Relaxed surfaces of La4AlS3 (Pm-3m)

Miller indices refer to the conventional cell with roughly a = 5.9 Å. A slab's termination, or an adsorbate's site, needn't be the most stable one. Unless it was free, the lattice is the bulk crystal's, which may come from another functional.

A (100) slab (3 Al, 12 La and 9 S atoms), relaxed in PBEsol with the first 8 atoms held:
24
Lattice="5.924 0 0 0 5.924 0 0 0 30.45" pbc="T T F"
Al 0 0 13.744
La 2.962 0 13.744
La 0 2.962 13.744
S 2.962 2.962 13.744
La 0 0 16.706
S 2.962 0 16.706
S 0 2.962 16.706
La 2.962 2.962 16.706
Al 0 0 7.668
S 2.962 2.962 7.889
La 2.962 0 7.951
La 0 2.962 7.951
La 0 0 10.735
S 2.962 0 10.794
S 0 2.962 10.794
La 2.962 2.962 10.812
S 2.962 2.962 19.594
Al 0 0 19.725
La 2.962 0 19.663
La 0 2.962 19.663
La 2.962 2.962 22.378
La 0 0 22.661
S 2.962 0 22.704
S 0 2.962 22.704

A (310) slab (6 Al, 24 La and 18 S atoms), relaxed in PBEsol with the first 16 atoms held:
48
Lattice="5.924 0 0 0 18.7333 0 0 0 25.9433" pbc="T T F"
La 0 8.43 11.567
S 2.962 8.43 11.567
La 0 17.797 11.567
S 2.962 17.797 11.567
S 0 5.62 12.503
La 2.962 5.62 12.503
Al 0 14.987 12.503
La 2.962 14.987 12.503
La 0 2.81 13.44
S 2.962 2.81 13.44
La 0 12.177 13.44
S 2.962 12.177 13.44
S 0 0 14.377
La 2.962 0 14.377
Al 0 9.367 14.377
La 2.962 9.367 14.377
S 2.962 0.627 7.8
La 0 0.589 7.851
S 2.962 10.332 7.951
La 0 10.477 8.014
Al 0 7.565 8.584
S 0 16.729 8.73
La 2.962 7.589 8.865
La 2.962 16.795 9.01
S 2.962 4.762 9.722
La 0 14.007 9.688
S 2.962 14.008 9.671
La 0 4.775 9.798
Al 0 1.873 10.516
La 2.962 1.891 10.53
S 0 11.249 10.661
La 2.962 11.269 10.681
S 2.962 6.516 15.308
S 2.962 15.926 15.332
La 0 6.552 15.354
La 0 15.901 15.391
La 2.962 3.652 16.121
La 2.962 13.086 16.067
S 0 13.101 16.235
Al 0 3.722 16.424
La 0 0.814 17.086
S 2.962 0.932 17.142
La 0 10.399 17.167
S 2.962 10.435 17.225
La 2.962 7.736 17.788
La 2.962 17.01 17.964
S 0 7.718 18.082
Al 0 16.735 18.329
